Relaxed surfaces of MgIn4NiAl4F30 (P-1)

Miller indices refer to the conventional cell with roughly a = 4.9 Å, b = 5.3 Å, c = 18.2 Å, alpha = 97.2°, beta = 97.8°, gamma = 90.0°. A slab's termination, or an adsorbate's site, needn't be the most stable one. Unless it was free, the lattice is the bulk crystal's, which may come from another functional.

A (1-10) slab (12 Al, 90 F, 12 In, 3 Mg and 3 Ni atoms), relaxed in r2SCAN+rVV10:
120
Lattice="7.2871 0 0 -3.5403 18.1802 0 0 0 25.2637" pbc="T T F"
F -0.6 14.193 7.192
F 4.284 10.43 7.268
F 2.798 3.115 7.417
F -3.369 17.558 7.439
F 0.378 6.689 7.558
F 1.869 10.551 8.312
F 3.364 12.641 8.268
F 1.673 14.973 8.303
F 6.778 1.627 8.377
F 5.06 3.92 8.545
F -0.525 8.97 8.507
F 5.273 6.884 8.592
F -0.462 16.377 8.607
Al -0.105 14.634 8.743
F 2.881 5.281 8.759
Al 3.633 10.885 8.753
F 1.84 17.736 8.763
Al 3.3 3.481 8.982
Al -0.261 7.23 9.026
In -0.044 10.896 8.955
In 3.529 14.542 8.952
Ni 3.549 18.149 9.023
F 0.423 12.871 9.112
In -0.349 3.564 9.206
In 3.356 7.195 9.215
Mg -0.088 18.15 9.17
F 1.505 0.407 9.289
F 3.831 1.817 9.372
F 3.797 9.171 9.414
F -1.979 11.355 9.386
F -1.812 14.277 9.385
F 1.58 3.189 9.622
F 1.424 7.712 9.617
F 3.868 16.511 9.647
F -0.092 5.521 9.729
F 3.052 11.315 10.459
F 0.303 14.919 10.541
F 6.693 0.526 10.69
F -0.835 7.678 10.73
F 3.653 3.944 10.765
F 0.351 10.371 10.9
F 2.933 14.118 10.851
F 0.146 17.611 11.033
F 6.282 3.124 11.076
F 3.745 6.74 11.174
F -0.55 12.551 11.893
F 2.852 1.616 12.014
F -1.95 10.405 12.036
F -2.218 14.965 11.989
F 2.835 8.934 12.134
F 1.151 3.949 12.23
F 2.893 16.303 12.227
F 1.445 6.796 12.295
F -2.022 17.694 12.288
F 6.249 5.25 12.444
Al -0.271 10.87 12.499
In 3.376 10.91 12.501
In -0.275 14.521 12.503
Al 3.375 14.624 12.513
Ni -0.347 18.161 12.632
Mg 3.297 18.161 12.632
Al -0.528 3.519 12.751
In 3.122 3.621 12.761
In -0.529 7.232 12.763
Al 3.118 7.272 12.765
F 3.885 12.892 12.82
F 4.869 0.448 12.976
F -0.046 1.839 13.037
F 1.402 11.346 12.968
F 1.696 14.193 13.034
F 0.012 9.208 13.129
F 4.797 7.737 13.227
F -0.005 16.526 13.249
F 5.065 3.177 13.274
F 3.397 5.591 13.371
F -0.898 11.403 14.09
F 2.701 0.531 14.231
F 3.852 15.018 14.187
F -0.086 4.024 14.413
F 2.496 7.771 14.364
F 3.682 10.464 14.534
F -0.806 14.198 14.499
F 3.441 17.616 14.573
F 2.544 3.223 14.723
F -0.205 6.827 14.805
F 2.939 12.621 15.535
F 6.266 1.631 15.617
F 1.423 10.43 15.647
F 1.267 14.953 15.642
F -0.95 8.971 15.85
F 4.659 3.865 15.879
F 4.826 6.787 15.878
F -0.984 16.325 15.892
In -0.509 10.947 16.048
F 1.342 17.735 15.975
In 3.196 14.578 16.057
Mg -0.605 18.172 16.094
F 2.424 5.271 16.152
Al 3.108 10.912 16.238
Ni 3.045 18.174 16.241
In -0.682 3.6 16.311
In 2.891 7.246 16.309
Al -0.453 14.661 16.282
F 1.007 0.407 16.501
Al 2.952 3.508 16.521
Al -0.786 7.257 16.511
F -0.034 12.861 16.504
F 3.309 1.765 16.657
F 4.861 11.258 16.672
F -2.213 14.222 16.718
F 3.372 9.172 16.757
F 3.357 16.515 16.887
F 1.174 3.169 16.961
F -0.517 5.501 16.996
F 0.978 7.591 16.952
F 2.469 11.453 17.706
F 6.216 0.584 17.825
F 0.049 15.027 17.847
F -1.437 7.712 17.995
F 3.447 3.949 18.071

A (001) slab (4 Al, 30 F, 4 In, 1 Mg and 1 Ni atoms), relaxed in r2SCAN+rVV10 with the first 22 atoms held:
40
Lattice="4.9912 0 0 0 5.3094 0 0 0 32.2996" pbc="T T F"
F 1.737 1.052 11.974
F 1.023 3.517 11.98
Al 2.544 2.621 12.344
In 0.064 5.27 12.445
F 4.035 1.712 12.805
F 3.348 4.173 12.807
F 1.965 2.461 14.072
F 0.69 5.121 14.414
F 4.241 1.522 15.625
F 3.569 4.381 15.618
In 2.544 2.636 16.054
Al 0.054 5.291 16.1
F 0.863 3.746 16.546
F 1.535 0.899 16.561
F 4.407 0.159 17.772
F 3.188 2.819 18.021
F 1.069 2.079 19.232
F 1.741 4.541 19.247
In 0.06 0.342 19.739
Al 2.549 2.997 19.693
F 3.353 1.456 20.167
F 4.025 3.907 20.174
F 0.563 5.281 7.031
F 4.043 1.499 8.275
F 3.632 4.307 8.277
Ni 0.033 0.053 8.665
Mg 2.603 2.721 8.892
F 1.41 1.122 9.057
F 1 3.909 9.051
F 4.445 0.142 10.408
F 3.107 2.789 10.689
F 1.868 3.167 21.347
F 0.66 0.484 21.749
F 3.629 1.333 22.926
F 4.249 4.069 22.917
In 2.542 3.009 23.273
Al 0.057 0.32 23.509
F 0.989 1.855 23.912
F 1.575 4.678 23.879
F 4.36 0.144 25.033

A (11-1) slab (12 Al, 90 F, 12 In, 3 Mg and 3 Ni atoms), relaxed in r2SCAN+rVV10:
120
Lattice="7.2871 0 0 -3.5897 18.1804 0 0 0 25.2324" pbc="T T F"
F 3.084 3.156 7.309
F 4.463 10.329 7.309
F -3.166 17.897 7.305
F -0.387 14.254 7.377
F 0.326 5.809 7.804
F 5.524 3.402 8.341
F 3.936 5.35 8.306
F 0.542 8.761 8.392
F 2.252 11.176 8.396
F 2.074 14.308 8.41
F 5.694 7.537 8.459
F 0.648 1.831 8.606
F 4.401 12.618 8.566
F 0.525 16.377 8.619
F 5.797 0.494 8.687
Al 3.731 3.538 8.819
Al 4.008 10.849 8.844
Al 0.293 14.625 8.878
Ni 0.224 0.123 8.971
In 0.102 3.919 8.959
Al 0.038 7.097 9.076
In 3.783 7.169 9.116
In 0.381 10.752 9.06
In 3.973 14.559 9.081
Mg 3.911 0.009 9.189
F 3.428 9.145 9.343
F 3.469 16.582 9.305
F -1.654 17.902 9.262
F 3.659 1.877 9.446
F 0.153 12.767 9.35
F 2.069 4.066 9.453
F 1.787 6.868 9.5
F -1.579 10.47 9.474
F -1.403 14.953 9.569
F -0.62 5.649 9.941
F 4.314 4.054 10.525
F 3.653 11.306 10.595
F 0.86 14.846 10.62
F 0.005 0.497 10.727
F -0.186 7.903 10.692
F -0.152 3.218 10.901
F 4.414 6.763 10.994
F 1.015 10.345 10.96
F 3.588 14.187 11.039
F 0.854 17.627 10.992
F 2.433 0.428 12.127
F 2.124 3.191 12.11
F 0.762 5.329 12.106
F 2.327 7.735 12.101
F 4.529 8.983 12.13
F -1.082 11.318 12.07
F -2.85 16.344 12.148
F 4.634 1.679 12.158
F 1.103 12.595 12.204
F -1.426 14.169 12.246
Al 0.42 3.572 12.547
Mg 0.45 0.04 12.616
Ni 4.093 0.04 12.616
In 4.048 3.702 12.57
In 0.371 7.275 12.641
Al 4 7.34 12.634
Al 0.597 10.921 12.598
In 4.227 10.985 12.591
In 0.549 14.559 12.663
Al 4.177 14.688 12.685
F 6.023 4.092 12.986
F 3.494 5.665 13.028
F 0.16 1.917 13.085
F 0.068 9.278 13.103
F 2.27 10.525 13.132
F 3.835 12.931 13.126
F 2.473 15.07 13.122
F -0.037 16.582 13.074
F 2.164 17.832 13.105
F 5.679 6.942 13.162
F 3.744 0.633 14.241
F 1.009 4.073 14.193
F 0.183 11.498 14.238
F 3.582 7.915 14.273
F -2.538 15.043 14.331
F 4.783 10.357 14.54
F -2.695 17.764 14.505
F 3.737 3.414 14.613
F 0.944 6.954 14.637
F 0.283 14.206 14.707
F -2.07 12.611 15.292
F 6.001 3.308 15.663
F 2.81 11.392 15.732
F -1.111 7.79 15.758
F 2.528 14.194 15.779
F 0.938 16.383 15.786
F 1.128 1.678 15.927
F 4.445 5.494 15.882
F 1.169 9.115 15.889
Mg 4.275 0.071 16.044
F 6.251 0.358 15.97
In 0.814 11.091 16.116
In 0.624 3.701 16.152
In 4.216 7.509 16.172
Al 4.559 11.163 16.156
In -2.792 14.341 16.274
Ni -2.914 18.138 16.262
Al 4.304 3.635 16.354
Al 0.589 7.411 16.389
Al 0.866 14.723 16.413
F -1.199 17.767 16.545
F 4.072 1.883 16.613
F 3.949 16.43 16.627
F 0.197 5.642 16.667
F 2.523 3.952 16.823
F 2.345 7.085 16.836
F 4.055 9.499 16.84
F -1.097 10.724 16.773
F 0.662 12.91 16.926
F -0.927 14.858 16.891
F 4.272 12.451 17.429
F 0.476 0.364 17.927
F 4.984 4.006 17.855
F 0.134 7.931 17.923
F 1.513 15.104 17.923

A (20-1) slab (20 Al, 150 F, 20 In, 5 Mg and 5 Ni atoms), relaxed in r2SCAN+rVV10:
200
Lattice="5.3094 0 0 0.2156 36.3603 0 0 0 26.6584" pbc="T T F"
F 0.161 24.888 6.591
F 5.413 32.461 6.722
F 4.86 3.201 6.919
F 1.378 14.926 6.932
F 1.412 22.051 6.926
F 4.038 29.695 7.036
F 4.547 17.448 7.073
F 3.623 8.074 7.476
F 0.653 9.658 7.543
F 3.707 0.714 7.61
F 0.179 27.23 7.631
F 0.17 19.675 7.716
F 5.227 5.478 7.94
F 0.277 12.293 7.883
F 0.333 34.738 7.927
Al 5.21 25.518 8.09
In 0.212 29.271 8.193
Al 0.458 33.002 8.238
In 5.364 21.791 8.261
Al 0.045 3.716 8.42
In 0.267 14.359 8.39
In 5.159 7.505 8.509
Ni 5.347 18.049 8.459
Mg 5.231 0.202 8.559
Al 0.126 10.723 8.759
F 5.002 23.779 8.784
F 3.638 25.875 8.792
F 0.634 31.211 8.827
F 2.065 33.225 8.932
F 0.347 2.044 9.022
F 1.631 4.125 9.103
F 0.1 16.383 9.122
F 2 28.767 9.114
F 3.58 21.347 9.16
F 3.834 11.252 9.253
F 3.789 14.138 9.346
F 3.879 18.539 9.325
F 1.581 6.951 9.472
F 0.98 25.784 9.455
F 1.9 35.955 9.514
F 4.691 33.194 9.631
F 4.253 4.02 9.764
F 5.196 9.255 9.759
F 1.161 18.562 9.759
F 4.472 28.617 9.875
F 1.192 11.373 9.987
F 1.118 21.295 9.957
F 1.383 14.071 10.097
F 2.475 23.403 10.122
F 3.197 30.806 10.104
F 4.374 35.884 10.126
F 4.037 6.81 10.168
F 2.883 1.666 10.266
F 2.639 8.987 10.396
F 2.723 16.261 10.382
In 2.661 25.408 10.585
Al 2.934 29.103 10.636
Al 2.682 21.69 10.723
In 2.993 32.77 10.718
Ni 2.66 0.027 10.922
In 2.554 3.657 10.894
Al 2.904 14.598 10.908
Mg 2.722 18.139 10.899
Al 2.531 7.29 10.973
In 2.886 10.881 11.098
F 2.704 27.389 11.178
F 2.884 20.034 11.306
F 3.12 12.888 11.505
F 4.231 22.184 11.504
F 1.405 29.577 11.452
F 2.699 34.725 11.544
F 2.332 5.601 11.561
F 4.429 25.036 11.568
F 1.172 0.53 11.748
F 4.479 14.961 11.698
F 1.224 32.436 11.716
F 1.016 7.734 11.842
F 0.784 3.26 11.862
F 4.404 17.675 11.973
F 4.64 10.477 12.091
F 1.77 22.165 12.229
F 3.838 29.486 12.159
F 1.539 25.012 12.287
F 3.617 0.477 12.351
F 1.976 14.95 12.42
F 4.09 32.382 12.416
F 3.48 7.752 12.458
F 1.565 17.667 12.476
F 0.168 27.167 12.472
F 3.64 3.22 12.583
F 0.255 19.809 12.575
F 1.785 10.47 12.796
F 5.443 34.524 12.771
F 5.022 5.297 12.904
F 0.421 12.58 12.936
Al 5.302 25.494 13.072
In 5.307 21.822 13.228
In 0.316 29.135 13.156
Al 0.322 32.84 13.247
Mg 0 0.02 13.329
Ni 0.108 18.2 13.329
Al 5.202 3.56 13.412
In 0.218 14.578 13.43
In 5.209 7.265 13.502
Al 0.223 10.905 13.587
F 5.104 23.82 13.722
F 0.503 31.103 13.755
F 0.081 1.876 13.888
F 3.74 25.93 13.863
F 5.27 16.591 14.083
F 1.885 33.18 14.076
F 1.435 4.018 14.242
F 5.356 9.232 14.186
F 3.96 18.733 14.183
F 3.549 21.449 14.238
F 2.045 28.648 14.201
F 1.908 35.923 14.307
F 3.986 11.388 14.371
F 3.755 14.235 14.429
F 1.687 6.914 14.499
F 0.885 25.923 14.568
F 1.121 18.725 14.685
F 4.509 28.666 14.817
F 4.741 33.139 14.797
F 4.301 3.964 14.942
F 4.352 35.87 14.91
F 1.046 21.439 14.96
F 2.826 1.675 15.114
F 1.096 11.364 15.09
F 3.193 30.799 15.097
F 4.12 6.823 15.206
F 1.294 14.216 15.154
F 2.405 23.512 15.154
F 2.641 16.366 15.352
F 2.821 9.01 15.481
In 2.639 25.519 15.56
Ni 2.649 0.012 15.736
Al 2.994 29.11 15.686
Mg 2.803 18.261 15.76
Al 2.621 21.802 15.751
In 2.971 32.743 15.765
In 2.532 3.63 15.94
Al 2.843 14.71 15.935
Al 2.591 7.296 16.022
In 2.864 10.991 16.073
F 2.802 20.139 16.276
F 2.886 27.413 16.263
F 2.642 34.734 16.393
F 1.151 0.516 16.532
F 3.05 12.997 16.537
F 1.488 29.59 16.491
F 2.328 5.594 16.554
F 4.142 22.329 16.562
F 4.407 15.105 16.701
F 4.333 25.027 16.671
F 1.053 7.783 16.783
F 4.364 17.838 16.9
F 0.329 27.145 16.899
F 1.272 32.38 16.894
F 0.834 3.206 17.027
F 3.625 0.445 17.144
F 4.545 10.616 17.204
F 3.944 29.448 17.186
F 1.646 17.861 17.334
F 1.736 22.262 17.312
F 1.691 25.147 17.405
F 3.525 7.633 17.545
F 1.945 15.052 17.498
F 5.425 20.016 17.536
F 3.894 32.274 17.555
F 5.178 34.356 17.637
F 3.46 3.175 17.727
F 4.89 5.188 17.831
F 1.887 10.525 17.867
F 0.523 12.621 17.874
Al 5.399 25.677 17.9
In 0.366 28.895 18.149
Mg 0.293 36.197 18.1
Ni 0.178 18.35 18.199
Al 5.48 32.684 18.239
In 5.258 22.041 18.269
Al 5.067 3.397 18.42
In 0.161 14.609 18.398
In 5.313 7.129 18.466
Al 0.315 10.881 18.569
F 5.192 1.661 18.732
F 0.298 30.922 18.718
F 5.248 24.107 18.776
F 5.355 16.725 18.942
F 5.346 9.169 19.027
F 1.818 35.686 19.049
F 4.872 26.741 19.115
F 1.901 28.326 19.183
F 1.486 6.705 19.622
F 0.978 18.952 19.585
F 4.112 14.349 19.733
F 4.147 21.474 19.726
F 0.665 33.199 19.74
F 0.112 3.939 19.936
F 5.364 11.512 20.067

A (001) slab (4 Al, 30 F, 4 In, 1 Mg and 1 Ni atoms), relaxed in r2SCAN+rVV10:
40
Lattice="4.9912 0 0 0 5.3094 0 0 0 32.2707" pbc="T T F"
F 0.731 0.029 7.186
F 4.07 1.722 8.31
F 3.512 4.53 8.338
Al 0.024 0.195 8.698
In 2.543 2.883 9.004
F 1.427 1.216 9.321
F 0.836 3.96 9.324
F 4.38 0.359 10.45
F 3.193 3.039 10.933
F 1.733 1.336 12.122
F 1.074 3.793 12.118
In 0.017 0.225 12.43
Al 2.546 2.875 12.635
F 4.055 1.955 12.991
F 3.36 4.441 12.989
F 1.992 2.707 14.287
F 0.688 0.008 14.474
F 4.107 1.556 15.69
F 3.649 4.398 15.68
Ni 0.036 0.108 16.135
Mg 2.532 2.763 16.135
F 1.414 1.127 16.591
F 0.956 3.969 16.58
F 4.376 0.208 17.797
F 3.071 2.819 17.984
F 1.703 1.084 19.281
F 1.008 3.57 19.28
Al 2.517 2.65 19.636
In 0.055 5.3 19.841
F 3.33 4.189 20.149
F 3.989 1.733 20.153
F 1.87 2.486 21.338
F 0.683 5.166 21.821
F 4.228 1.565 22.946
F 3.636 4.309 22.95
In 2.52 2.642 23.266
Al 0.048 0.021 23.572
F 1.551 0.995 23.933
F 0.993 3.803 23.96
F 4.332 0.187 25.084

A (11-1) slab (20 Al, 150 F, 20 In, 5 Mg and 5 Ni atoms), relaxed in r2SCAN+rVV10 with the first 78 atoms held:
200
Lattice="7.2871 0 0 -3.5897 18.1804 0 0 0 32.5054" pbc="T T F"
Al 0.609 10.927 12.73
In 4.248 10.974 12.734
In 0.63 14.582 12.717
Al 4.259 14.683 12.723
F 3.43 5.649 12.858
F 2.188 17.739 12.886
F 0.105 1.899 13.02
F 5.942 4.04 12.97
F 5.662 6.861 12.975
F 0.042 9.257 13.082
F -0.035 16.587 13.076
F 2.288 10.484 13.201
F 2.564 15.05 13.216
F 3.979 12.958 13.264
F 0.918 4.05 14.155
F 3.644 7.804 14.208
F 3.961 0.538 14.312
F 0.918 6.862 14.443
F 0.261 11.418 14.426
F -2.438 15.062 14.384
F 3.617 3.218 14.485
F -2.782 17.743 14.557
F 4.822 10.477 14.661
F 0.26 14.231 14.714
F 4.487 5.322 15.605
F 5.902 3.231 15.653
F -1.109 7.796 15.668
F 1.214 1.694 15.793
F 1.137 9.023 15.786
F 1.074 16.382 15.848
F 2.804 11.419 15.894
F 2.524 14.24 15.899
F 6.278 0.542 15.983
F -2.251 12.631 16.011
Al 4.207 3.597 16.145
In 4.218 7.307 16.135
Al 0.57 7.353 16.139
In 0.549 3.699 16.152
Ni 0.675 0.06 16.253
Mg 4.318 0.06 16.253
Al 4.477 10.947 16.366
In 0.83 10.994 16.37
In -2.789 14.602 16.353
Al 0.84 14.704 16.36
F 0.011 5.669 16.495
F -1.231 17.759 16.522
F 2.523 4.06 16.606
F 2.243 6.881 16.611
F 3.973 1.919 16.657
F 3.91 9.277 16.719
F 3.833 16.607 16.712
F -1.131 10.504 16.837
F 0.56 12.978 16.901
F -0.855 15.07 16.852
F 4.787 4.07 17.791
F 0.225 7.824 17.844
F 0.542 0.558 17.949
F 1.43 15.082 18.02
F 0.198 3.238 18.122
F 4.786 6.882 18.08
F 4.129 11.438 18.062
F 1.086 17.763 18.193
F 1.403 10.497 18.298
F 4.129 14.251 18.351
F 1.068 5.342 19.241
F 2.483 3.251 19.29
F 2.759 7.816 19.305
F 5.082 1.714 19.43
F 5.005 9.043 19.423
F -0.615 11.439 19.531
F -0.895 14.26 19.536
F -2.345 16.402 19.485
F 2.859 0.562 19.62
F 1.618 12.651 19.647
Al 0.788 3.617 19.782
In 4.417 3.719 19.789
In 0.799 7.327 19.772
Al 4.438 7.373 19.776
F 3.056 3.205 7.224
F -3.23 17.94 7.24
F 4.416 10.282 7.438
F -0.368 14.235 7.437
F 0.274 5.833 7.717
F 3.9 5.396 8.239
F 5.491 3.443 8.263
F 5.666 7.581 8.342
F 0.517 8.828 8.311
F 2.256 11.224 8.524
F 2.096 14.292 8.471
F 0.622 1.854 8.565
F 4.428 12.612 8.647
F 0.549 16.372 8.643
F 5.784 0.516 8.697
Al 3.695 3.576 8.738
Ni 0.219 0.14 8.916
In 0.056 3.952 8.92
Al 0.314 14.624 8.934
Al 0.007 7.142 8.961
In 3.752 7.24 9.001
Al 4.002 10.86 8.971
Mg 3.898 0.033 9.127
In 0.379 10.761 9.146
In 3.996 14.557 9.138
F -1.654 17.914 9.147
F 3.486 16.587 9.252
F 3.626 1.907 9.355
F 2.028 4.095 9.377
F 1.755 6.913 9.376
F 0.148 12.782 9.435
F 3.389 9.174 9.469
F -1.577 10.471 9.571
F -1.382 14.976 9.621
F -0.638 5.712 9.87
F 4.278 4.069 10.443
F -0.201 7.982 10.567
F 0.065 0.491 10.682
F 3.689 11.334 10.723
F 0.914 14.86 10.671
F -0.239 3.233 10.849
F 4.379 6.824 10.872
F 1.009 10.412 11.05
F 0.656 17.661 10.96
F 3.629 14.175 11.107
F 2.045 3.189 12.027
F 0.692 5.311 12.037
F 2.312 7.768 12.022
F 4.635 1.665 12.145
F 4.546 8.999 12.159
F -1.062 11.378 12.233
F -2.803 16.349 12.19
F 2.416 0.51 12.337
F -1.351 14.208 12.271
F 1.158 12.602 12.369
Al 0.347 3.569 12.508
In 3.978 3.679 12.474
In 0.339 7.289 12.487
Al 3.983 7.329 12.538
Mg 0.448 0.048 12.58
Ni 4.098 0.037 12.628
Mg 0.902 0.072 19.925
Ni 4.539 0.084 19.877
Al 1.064 10.971 19.968
In 4.708 11.011 20.019
In 1.069 14.621 20.032
Al -2.587 14.731 19.997
F 3.889 5.699 20.137
F 6.398 4.092 20.235
F 2.631 17.791 20.169
F 0.563 1.952 20.316
F -1.178 6.923 20.273
F 0.501 9.301 20.346
F 0.412 16.635 20.36
F 2.735 10.533 20.484
F 4.355 12.989 20.469
F 3.002 15.111 20.478
F 1.418 4.126 21.398
F 4.391 0.639 21.546
F 4.038 7.888 21.455
F 0.668 11.477 21.634
F -2.001 15.067 21.656
F 4.133 3.441 21.834
F 1.359 6.966 21.783
F -2.306 17.81 21.823
F 5.248 10.319 21.938
F 0.769 14.232 22.062
F -1.602 12.588 22.635
F 6.429 3.324 22.884
F -0.663 7.829 22.935
F 1.659 9.126 23.036
F 4.899 5.518 23.07
F 3.292 11.388 23.129
F 3.019 14.206 23.129
F 1.421 16.394 23.15
F 1.561 1.713 23.254
Mg 4.739 0.087 23.379
F 6.701 0.386 23.358
In 1.051 3.744 23.367
In 4.668 7.54 23.36
Al 1.045 7.441 23.534
In 1.296 11.06 23.504
Al 5.04 11.158 23.545
Al 4.733 3.676 23.572
In -2.296 14.349 23.586
Ni -2.459 18.16 23.589
Al 1.352 14.725 23.768
F -0.737 17.784 23.809
F 4.498 1.928 23.863
F 0.619 5.688 23.859
F -2.862 16.446 23.941
F 2.951 4.008 24.034
F 2.791 7.077 23.981
F 4.53 9.473 24.194
F -0.619 10.72 24.164
F -0.444 14.858 24.242
F 1.147 12.905 24.267
F 4.773 12.467 24.788
F 5.415 4.065 25.068
F 0.631 8.019 25.067
F 0.99 0.36 25.265
F 1.991 15.096 25.282
